Relaxed structures from a DFT study of the aqueous cleavage of the Ge-S bond of GeH2(OH)-SGeH3 (a cluster model of GeS2) by acid hydrolysis with H3O⁺; 3 further explicit waters

They can include metastable forms and fragments. Learned potentials proposed many of the starting structures.

The reactants' complex (2 Ge, 15 H, 5 O and 1 S atoms, charge +1, singlet), relaxed in B3LYP-D4 in a continuum of water:
23
pbc="F F F"
O 0.188 -1.321 -1.274
Ge -0.729 -2.456 -0.178
S -1.869 -1.287 1.368
Ge -0.176 -0.15 2.381
O 2.516 -0.308 -0.233
O -0.628 1.002 -1.913
O 1.438 2.154 -0.913
O -2.772 1.304 -0.502
H 1.062 -1.055 -0.89
H -1.765 -3.135 -1.073
H 0.318 -3.345 0.501
H 1.05 -1.074 2.419
H 0.096 1.124 1.571
H -0.712 0.169 3.783
H -2.656 0.565 0.133
H 2.618 -0.512 0.711
H 3.359 -0.562 -0.642
H 0.145 1.551 -1.517
H -0.37 0.023 -1.699
H 1.237 2.66 -0.11
H 1.911 1.347 -0.599
H -2.788 2.107 0.044
H -1.47 1.198 -1.37

The products' complex (2 Ge, 15 H, 5 O and 1 S atoms, charge +1, singlet), relaxed in B3LYP-D4 in a continuum of water:
23
pbc="F F F"
O 0.674 1.169 -1.283
Ge 0.682 -0.123 -2.57
S 2.459 0.655 1.419
Ge 1.403 -1.36 1.573
O -2.53 -0.775 -0.569
O -1.152 1.704 2.51
O -1.554 1.514 -0.044
O -0.306 -1.51 -1.94
H 1.351 1.025 -0.584
H 2.123 -0.581 -2.783
H -0.134 0.457 -3.716
H 1.899 -2.076 2.838
H 1.736 -2.155 0.303
H -0.083 -0.996 1.661
H 3.638 0.147 1.001
H -3.297 -0.759 -1.162
H -2.03 0.611 -0.221
H -0.491 2.376 2.745
H -0.801 0.871 2.866
H -0.653 1.431 -0.527
H -1.372 1.588 0.956
H -1.774 -1.12 -1.114
H 0.213 -2.093 -1.36
